Relaxed crystal structures

La2CeO5 (R-3m), no spin, relaxed in r2SCAN:
{"group": "R-3m", "cell": {"a": 3.899, "c": 27.885}, "sites": [["Ce", "3a", 0, 0, 0], ["La", "6c", 0, 0, 0.2215], ["O", "6c", 0, 0, 0.0864], ["O", "6c", 0, 0, 0.3069], ["O", "3b", 0, 0, 0.5]]}

La2PtO2 (P-3m1), relaxed in r2SCAN:
{"group": "P-3m1", "cell": {"a": 4.045, "c": 7.117}, "sites": [["La", "2d", "1/3", "2/3", 0.284], ["O", "2d", "1/3", "2/3", 0.625], ["Pt", "1a", 0, 0, 0]]}

La4O5S (P-3m1), relaxed in r2SCAN:
{"group": "P-3m1", "cell": {"a": 3.999, "c": 13.047}, "sites": [["La", "2d", "1/3", "2/3", 0.1128], ["La", "2d", "1/3", "2/3", 0.6514], ["O", "2d", "1/3", "2/3", 0.2988], ["O", "2d", "1/3", "2/3", 0.8385], ["O", "1a", 0, 0, 0], ["S", "1b", 0, 0, 0.5]]}

La2CeO5 (Imm2), no spin, relaxed in r2SCAN:
{"group": "Imm2", "cell": {"a": 4.006, "b": 11.653, "c": 5.755}, "sites": [["Ce", "2a", 0, 0, 0.01], ["La", "4d", 0, 0.3207, -0.049], ["O", "2b", 0, 0.5, 0.6849], ["O", "4d", 0, 0.1678, 0.2224], ["O", "4d", 0, 0.1366, 0.7346]]}

La4PtO5 (P-3m1), relaxed in r2SCAN:
{"group": "P-3m1", "cell": {"a": 3.988, "c": 13.235}, "sites": [["La", "2d", "1/3", "2/3", 0.1117], ["La", "2d", "1/3", "2/3", 0.6547], ["O", "2d", "1/3", "2/3", 0.2954], ["O", "2d", "1/3", "2/3", 0.8398], ["O", "1a", 0, 0, 0], ["Pt", "1b", 0, 0, 0.5]]}
